Crystal record: Hf2Ti3Fe (R-3m)

Hf2Ti3Fe was built from Hf2Mn3Co (R-3m; itself a constructed crystal) by replacing Co by Fe, then replacing Mn by Ti.

The geometry is from r2SCAN (VASP, 500 eV cutoff) under symmetry constraints. Values from PBEsol (VASP) and the machine-learned potential MACE-MPA-0 follow a separate relaxation.

Computing times, on virtual CPUs of a shared Intel Xeon server
Method | k-points | One run
r2SCAN (VASP) | 10×10×10 | not given
PBEsol (VASP) | 10×10×10 | not given
MACE-MPA-0 | n/a | under 1 s on 1 CPU
PBEsol+DMFT (w2dynamics) | 10×10×10 | 10 min on 8 CPUs
One run is the wall time to compute the 6-atom cell from scratch, at fixed geometry with those k-points, plus any analysis of its bands, orbitals and charges, which differs between methods. DMFT's k-points and times are for primitive cells, which can have fewer atoms, and one run covers its bands and all the iterations of its loop.

The properties listed below are for a state with no moment on Fe. The density of states is a broadened average over interpolated bands, and can be 20% or more from the value at the Fermi level itself.

The crystal is trigonal (R-3m). Its primitive cell in fractional coordinates:
a, b, c = 4.997, 4.997, 4.997 Å; α, β, γ = 67.88°, 67.88°, 67.88°
Ti 0 0 0.5
Ti 0.5 0 0
Ti 0 0.5 0
Fe 0 0 0
Hf 0.3758 0.3758 0.3758
Hf 0.6242 0.6242 0.6242

At 0 K, MACE-MPA-0 finds no imaginary vibration in a supercell of 48 atoms.

Method | Formation energy (eV/atom) | Volume per atom (Å³) | Bulk modulus (GPa) | Density of states at E_F (states/eV per atom)
r2SCAN | −0.021 | 17.16 | n/a | 0.99
PBEsol | −0.144 | 16.62 | n/a | 1.03
MACE-MPA-0 | −0.081 | 17.15 | 137 | n/a

It has no band gap in r2SCAN, and the states at the Fermi level are mainly Ti d and Hf d. Dynamical mean-field theory (PBEsol+DMFT in w2dynamics; U = 6.6 eV and J = 0.82 eV on Fe d; U = 3.7 eV and J = 0.57 eV on Ti d) describes the paramagnet at 600 K. Such results depend on U and J. The paramagnet is a Fermi liquid. It has a mass enhancement of 1.1 and no large unscreened d moment.